Relaxed surfaces of SiFe2Mn (F-43m)

Miller indices refer to the conventional cell with roughly a = 5.6 Å. A slab's termination, or an adsorbate's site, needn't be the most stable one. Unless it was free, the lattice is the bulk crystal's, which may come from another functional.

A (110) slab (12 Fe, 6 Mn and 6 Si atoms, net moment 49.6 μB), relaxed in r2SCAN:
24
Lattice="4.0596 0 0 0 5.7411 0 0 0 24.4289" pbc="T T F"
Mn 2.03 4.364 6.883
Si 0 0.072 7.224
Fe 2.03 1.426 7.249
Fe 0 2.816 7.259
Si 2.03 2.932 9.098
Mn 0 1.448 9.24
Fe 0 4.29 9.193
Fe 2.03 5.691 9.175
Fe 2.03 1.426 11.182
Fe 0 2.872 11.223
Mn 2.03 4.273 11.208
Si 0 5.706 11.189
Fe 2.03 0.001 13.206
Mn 0 1.403 13.221
Si 2.03 2.835 13.24
Fe 0 4.297 13.247
Fe 2.03 1.42 15.236
Mn 2.03 4.319 15.189
Si 0 0.061 15.331
Fe 0 2.821 15.254
Si 2.03 2.943 17.205
Fe 0 4.297 17.18
Fe 2.03 5.686 17.17
Mn 0 1.494 17.546

A (111) slab (8 Fe, 4 Mn and 4 Si atoms, net moment 32.7 μB), relaxed in r2SCAN with the first 6 atoms held:
16
Lattice="4.0596 0 0 -2.0298 3.5157 0 0 0 26.7098" pbc="T T F"
Fe 0 0 11.283
Si 0 2.344 12.112
Mn 2.03 1.172 12.941
Fe 0 0 13.769
Fe 0 2.344 14.598
Si 2.03 1.172 15.427
Fe 0 2.344 7.267
Fe 2.03 1.172 8.172
Si 0 0 8.482
Mn 0 2.344 9.633
Fe 2.03 1.172 10.523
Mn 0 0 16.193
Fe 0 2.344 17.07
Fe 2.03 1.172 17.989
Si 0 0 18.607
Mn 0 2.344 19.541

A (100) slab (8 Fe, 4 Mn and 4 Si atoms, net moment 33.3 μB), relaxed in r2SCAN with the first 8 atoms held:
16
Lattice="4.0596 0 0 0 4.0596 0 0 0 24.3269" pbc="T T F"
Fe 0 0 10.011
Si 2.03 2.03 10.011
Fe 2.03 0 11.446
Mn 0 2.03 11.446
Si 0 0 12.881
Fe 2.03 2.03 12.881
Mn 2.03 0 14.316
Fe 0 2.03 14.316
Fe 2.03 2.03 7.261
Si 0 0 7.356
Mn 2.03 0 8.59
Fe 0 2.03 8.61
Si 2.03 2.03 15.723
Fe 0 0 15.766
Fe 2.03 0 17.106
Mn 0 2.03 17.351

A (331) slab (16 Fe, 8 Mn and 8 Si atoms, net moment 66.9 μB), relaxed in r2SCAN with the first 12 atoms held:
32
Lattice="4.0596 0 0 2.0298 8.8476 0 0 0 24.4875" pbc="T T F"
Si 4.06 6.519 10.433
Mn 2.03 5.122 10.762
Fe 4.06 3.725 11.091
Fe 2.03 2.328 11.421
Si 4.06 0.931 11.75
Mn 4.06 8.382 12.079
Fe 2.03 6.985 12.408
Fe 4.06 5.588 12.738
Si 2.03 4.191 13.067
Mn 4.06 2.794 13.396
Fe 2.03 1.397 13.725
Fe 0 0 14.055
Fe 4.06 2.827 7.3
Fe 2.03 1.367 7.653
Si 4.06 0.069 7.855
Mn 4.06 7.443 7.92
Fe 2.03 6.003 8.518
Si 2.03 3.393 8.897
Fe 4.06 4.702 8.901
Mn 4.06 1.904 9.485
Fe 2.03 0.407 9.8
Fe 2.03 7.881 10.116
Si 4.06 7.511 14.441
Mn 2.03 6.063 14.628
Fe 4.06 4.658 15.012
Fe 2.03 3.231 15.44
Si 4.06 1.864 15.626
Mn 2.03 0.58 16.275
Fe 2.03 7.832 16.251
Fe 4.06 6.495 16.628
Si 2.03 5.212 16.896
Mn 4.06 3.726 17.319
